Relaxed structures from a DFT study of atomic Cl adsorbed on fluorinated monoclinic HfO2(-111), with 18.3 F per nm²

They can include metastable forms and reference structures, such as a clean host or a free molecule. Learned potentials proposed many of the starting structures, and made any amorphous part.

A slab (ClF48Hf36O48, net moment 1 μB), relaxed in r2SCAN+rVV10 with the first 48 atoms held:
133
Lattice="11.8704 0 0 -4.9449 11.0328 0 0 0 28" pbc="T T F"
F 9.338 1.95 5.002
F 3.736 5.632 5
F -1.868 9.308 5
F 6.496 1.331 5.55
F 0.893 5.012 5.549
F 7.156 8.689 5.55
F 2.478 2.905 5.79
F 8.741 6.584 5.793
F 3.136 10.257 5.793
F -0.059 2.375 5.91
F 6.208 6.051 5.912
F 0.603 9.726 5.913
F 7.902 3.656 6.112
F 2.297 7.333 6.113
F -3.308 11.009 6.113
F 10.588 0.273 6.436
F 4.982 3.952 6.436
F -0.624 7.63 6.437
O 4.238 0.622 6.831
Hf 9.644 2.478 6.787
O -1.368 4.301 6.831
Hf 4.039 6.155 6.787
O 4.898 7.978 6.832
Hf -1.566 9.832 6.787
Hf 6.326 0.195 7.047
Hf 0.721 3.875 7.045
Hf 6.986 7.552 7.046
Hf 3.796 2.488 7.232
Hf -1.809 6.166 7.234
Hf 4.457 9.844 7.234
F 8.348 0.873 7.5
F 2.743 4.551 7.499
F -2.862 8.229 7.502
Hf 0.484 0.349 7.714
Hf 6.749 4.027 7.713
Hf 1.143 7.705 7.713
F 1.806 2.053 7.871
O 5.873 2.157 7.941
F 8.072 5.729 7.873
O 0.267 5.835 7.941
F 2.467 9.407 7.875
O 6.533 9.512 7.942
O -0.677 2.062 8.205
O 5.588 5.74 8.205
O -0.017 9.419 8.206
O 8.494 3.226 8.455
O 2.889 6.904 8.455
O -2.716 10.583 8.455
O 3.812 2.909 9.175
O -1.792 6.596 9.167
O 4.473 10.266 9.183
O 6.614 0.212 9.505
O 0.998 3.879 9.482
O 7.258 7.56 9.481
O 0.208 0.251 9.819
O 6.482 3.924 9.818
O 0.871 7.609 9.817
Hf 5.488 1.981 10.109
Hf -0.097 5.649 10.087
Hf 6.163 9.33 10.109
O 4.207 0.421 10.258
Hf -0.288 2.314 10.296
O -1.401 4.101 10.255
Hf 5.97 5.989 10.288
O 4.871 7.774 10.281
Hf 0.375 9.677 10.305
O 9.628 1.685 10.538
Hf 8.539 3.477 10.493
O 4.022 5.36 10.514
Hf 2.92 7.142 10.511
O -1.567 9.041 10.549
Hf -2.679 10.825 10.515
Hf 8.364 0.109 10.735
Hf 2.755 3.803 10.731
Hf -2.861 7.488 10.708
O 1.767 1.848 10.979
O 8.025 5.53 10.981
O 2.426 9.201 10.995
O 1.632 5.576 11.335
O -3.958 9.259 11.33
O 7.249 1.903 11.369
O -1.184 6.527 11.63
O 4.454 2.87 11.664
O 5.092 10.201 11.682
O -0.244 2.608 12.332
O 5.983 6.188 12.344
O 0.432 9.992 12.353
O 2.634 0.046 12.611
O 8.864 3.705 12.602
O 3.27 7.353 12.587
O -3.238 7.293 12.846
F 0.164 0.069 12.939
O 2.36 3.628 12.86
F 0.789 7.441 12.91
O 3.041 10.956 12.902
Hf 1.482 1.77 13.068
F 6.422 3.703 13.131
Hf 7.737 5.446 13.075
Hf 2.145 9.097 13.088
F -0.123 4.915 13.312
F 6.21 8.539 13.313
F 5.523 1.319 13.459
Hf 7.634 1.93 13.577
Hf -1.182 6.967 13.568
Hf 4.391 3.311 13.665
Hf 1.908 5.621 13.728
Hf 5.142 10.635 13.653
O 9.667 1.507 13.785
Hf -3.646 9.261 13.753
O -1.551 8.852 13.899
Hf -1.394 3.338 14.049
O 3.964 5.206 13.964
Hf 4.852 6.993 14.028
Hf -0.733 10.696 14.055
F 3.965 9.067 14.262
F 3.196 1.799 14.378
F -2.36 5.474 14.36
F 0.312 2.113 14.679
F 6.623 5.877 14.688
F 1.028 9.53 14.698
F 8.371 3.326 14.904
F 2.629 7.141 14.877
F -2.828 10.701 14.938
F 0.137 6.568 15.007
F 6.58 10.148 14.999
F 7.306 0.97 15.239
F 1.734 4.465 15.222
F 8.152 8.078 15.238
F 5.37 3.111 15.301
F -1.078 3.813 15.842
F 5.118 7.485 15.833
F 4.516 0.14 15.851
Cl 9.198 0.032 16.349

A slab (ClF48Hf36O48, net moment 1 μB), relaxed in r2SCAN+rVV10 with the first 48 atoms held:
133
Lattice="11.8704 0 0 -4.9449 11.0328 0 0 0 28" pbc="T T F"
F 9.338 1.95 5.002
F 3.736 5.632 5
F -1.868 9.308 5
F 6.496 1.331 5.55
F 0.893 5.012 5.549
F 7.156 8.689 5.55
F 2.478 2.905 5.79
F 8.741 6.584 5.793
F 3.136 10.257 5.793
F -0.059 2.375 5.91
F 6.208 6.051 5.912
F 0.603 9.726 5.913
F 7.902 3.656 6.112
F 2.297 7.333 6.113
F -3.308 11.009 6.113
F 10.588 0.273 6.436
F 4.982 3.952 6.436
F -0.624 7.63 6.437
O 4.238 0.622 6.831
Hf 9.644 2.478 6.787
O -1.368 4.301 6.831
Hf 4.039 6.155 6.787
O 4.898 7.978 6.832
Hf -1.566 9.832 6.787
Hf 6.326 0.195 7.047
Hf 0.721 3.875 7.045
Hf 6.986 7.552 7.046
Hf 3.796 2.488 7.232
Hf -1.809 6.166 7.234
Hf 4.457 9.844 7.234
F 8.348 0.873 7.5
F 2.743 4.551 7.499
F -2.862 8.229 7.502
Hf 0.484 0.349 7.714
Hf 6.749 4.027 7.713
Hf 1.143 7.705 7.713
F 1.806 2.053 7.871
O 5.873 2.157 7.941
F 8.072 5.729 7.873
O 0.267 5.835 7.941
F 2.467 9.407 7.875
O 6.533 9.512 7.942
O -0.677 2.062 8.205
O 5.588 5.74 8.205
O -0.017 9.419 8.206
O 8.494 3.226 8.455
O 2.889 6.904 8.455
O -2.716 10.583 8.455
O 3.814 2.908 9.169
O -1.794 6.596 9.167
O 4.472 10.269 9.185
O 6.614 0.207 9.501
O 0.993 3.876 9.469
O 7.256 7.566 9.483
O 0.209 0.252 9.819
O 6.479 3.923 9.817
O 0.872 7.609 9.815
Hf 5.504 1.971 10.092
Hf -0.103 5.649 10.085
Hf 6.157 9.334 10.113
O 4.212 0.42 10.263
Hf -0.29 2.312 10.295
O -1.399 4.099 10.257
Hf 5.972 5.992 10.292
O 4.868 7.775 10.281
Hf 0.374 9.671 10.298
O 9.632 1.686 10.538
Hf 8.534 3.475 10.504
O 4.027 5.356 10.525
Hf 2.921 7.138 10.509
O -1.573 9.043 10.537
Hf -2.679 10.827 10.514
Hf 8.363 0.12 10.749
Hf 2.739 3.805 10.71
Hf -2.863 7.492 10.71
O 1.765 1.851 10.981
O 8.024 5.535 10.976
O 2.433 9.197 10.993
O 1.63 5.571 11.318
O -3.959 9.266 11.335
O 7.254 1.9 11.362
O 4.434 2.86 11.636
O -1.178 6.534 11.631
O 5.087 10.21 11.692
O -0.24 2.599 12.339
O 5.997 6.233 12.345
O 0.41 9.928 12.346
O 2.644 0.054 12.612
O 8.892 3.733 12.6
O 3.268 7.331 12.602
O 2.375 3.631 12.847
O -3.23 7.301 12.845
F 0.163 0.076 12.942
F 6.432 3.743 12.926
F 0.813 7.412 12.927
O 3.019 10.962 12.903
Hf 1.493 1.774 13.077
Hf 7.753 5.455 13.073
Hf 2.149 9.096 13.073
F 5.506 1.238 13.328
F -0.107 4.912 13.314
F 6.202 8.554 13.323
Hf 4.443 3.291 13.581
Hf -1.163 6.962 13.571
Hf 7.551 1.943 13.661
Hf 1.93 5.597 13.739
Hf 5.127 10.648 13.662
O 9.619 1.514 13.815
Hf -3.658 9.261 13.758
O -1.563 8.838 13.93
Hf -1.402 3.328 14.027
O 4.011 5.157 13.981
Hf 4.861 6.981 14.03
Hf -0.734 10.671 14.04
F 3.955 9.067 14.264
F 3.243 1.836 14.378
F -2.353 5.49 14.368
F 0.316 2.103 14.68
F 6.613 5.815 14.685
F 1.026 9.5 14.69
F 8.345 3.361 14.9
F 2.701 7.066 14.919
F -2.821 10.718 14.931
F 5.758 2.922 15.018
F 0.16 6.56 15.014
F 6.584 10.167 15
F 1.746 4.439 15.228
F 8.118 8.077 15.239
F 7.336 0.863 15.258
F 4.557 0.178 15.815
F -1.092 3.802 15.825
F 5.187 7.514 15.815
Cl 4.309 11.029 16.389

A slab (ClF48Hf36O48, net moment 1 μB), relaxed in r2SCAN+rVV10 with the first 48 atoms held:
133
Lattice="11.8704 0 0 -4.9449 11.0328 0 0 0 28" pbc="T T F"
F 9.34 1.95 5
F 3.74 5.63 5
F -1.87 9.31 5
F 6.5 1.33 5.55
F 0.89 5.01 5.55
F 7.16 8.69 5.55
F 2.48 2.9 5.79
F 8.74 6.58 5.79
F 3.14 10.26 5.79
F -0.06 2.38 5.91
F 6.21 6.05 5.91
F 0.6 9.73 5.91
F 7.9 3.66 6.11
F 2.3 7.33 6.11
F -3.31 11.01 6.11
F 10.59 0.27 6.44
F 4.98 3.95 6.44
F -0.62 7.63 6.44
O 4.24 0.62 6.83
Hf 9.64 2.48 6.79
O -1.37 4.3 6.83
Hf 4.04 6.16 6.79
O 4.9 7.98 6.83
Hf -1.57 9.83 6.79
Hf 6.33 0.2 7.05
Hf 0.72 3.88 7.04
Hf 6.99 7.55 7.05
Hf 3.8 2.49 7.23
Hf -1.81 6.17 7.23
Hf 4.46 9.84 7.23
F 8.35 0.87 7.5
F 2.74 4.55 7.5
F -2.86 8.23 7.5
Hf 0.48 0.35 7.71
Hf 6.75 4.03 7.71
Hf 1.14 7.7 7.71
F 1.81 2.05 7.87
O 5.87 2.16 7.94
F 8.07 5.73 7.87
O 0.27 5.84 7.94
F 2.47 9.41 7.88
O 6.53 9.51 7.94
O -0.68 2.06 8.2
O 5.59 5.74 8.2
O -0.02 9.42 8.21
O 8.49 3.23 8.46
O 2.89 6.9 8.46
O -2.72 10.58 8.46
O 3.811 2.921 9.166
O -1.795 6.592 9.181
O 4.476 10.265 9.169
O 6.598 0.202 9.47
O 0.988 3.889 9.482
O 7.274 7.562 9.497
O 0.211 0.247 9.816
O 6.474 3.934 9.815
O 0.868 7.607 9.817
Hf 5.5 1.974 10.084
Hf -0.11 5.658 10.113
Hf 6.162 9.328 10.092
O 4.205 0.423 10.259
Hf -0.295 2.316 10.289
O -1.4 4.099 10.279
Hf 5.977 5.993 10.298
O 4.871 7.776 10.261
Hf 0.369 9.669 10.294
O 9.63 1.68 10.524
Hf 8.524 3.462 10.513
O 4.032 5.366 10.538
Hf 2.924 7.151 10.515
O -1.579 9.042 10.54
Hf -2.677 10.832 10.504
Hf 8.344 0.129 10.709
Hf 2.741 3.815 10.707
Hf -2.848 7.477 10.748
O 1.757 1.859 10.975
O 8.036 5.521 10.993
O 2.423 9.207 10.981
O 7.234 1.895 11.32
O 1.644 5.589 11.334
O -3.958 9.255 11.361
O 4.426 2.857 11.631
O 5.093 10.216 11.636
O -1.18 6.533 11.69
O -0.271 2.556 12.343
O 6.014 6.252 12.345
O 0.419 9.956 12.339
O 2.624 0.056 12.601
O 8.872 3.657 12.602
O 3.303 7.411 12.613
O 2.374 3.625 12.843
O 3.034 10.988 12.846
F 0.165 0.066 12.927
F 6.417 3.737 12.927
O -3.247 7.286 12.902
F 0.821 7.432 12.94
Hf 1.485 1.78 13.071
Hf 7.753 5.421 13.074
Hf 2.151 9.131 13.077
F 5.496 1.236 13.314
F -0.065 4.877 13.322
F 6.166 8.595 13.33
Hf 4.44 3.285 13.571
Hf 5.101 10.648 13.581
Hf 7.533 1.921 13.739
Hf -1.139 6.972 13.661
Hf -3.66 9.3 13.66
Hf 1.946 5.585 13.758
O -1.592 8.87 13.813
O 4.041 5.162 13.929
O 9.614 1.482 13.98
Hf -1.406 3.305 14.03
Hf 4.869 6.995 14.041
Hf -0.743 10.685 14.027
F -2.312 5.392 14.265
F 3.25 1.814 14.368
F 3.902 9.192 14.379
F 0.346 2.139 14.684
F 6.63 5.824 14.691
F 0.974 9.458 14.681
F 8.305 3.39 14.918
F 2.783 7.041 14.931
F -2.866 10.715 14.902
F 5.763 2.883 15.013
F 0.318 6.49 14.999
F 6.415 10.281 15.02
F 7.349 0.761 15.226
F 1.852 4.4 15.237
F 7.995 8.22 15.257
F 4.513 0.126 15.825
F -1.08 3.838 15.815
F 5.214 7.534 15.816
Cl -1.955 7.355 16.388
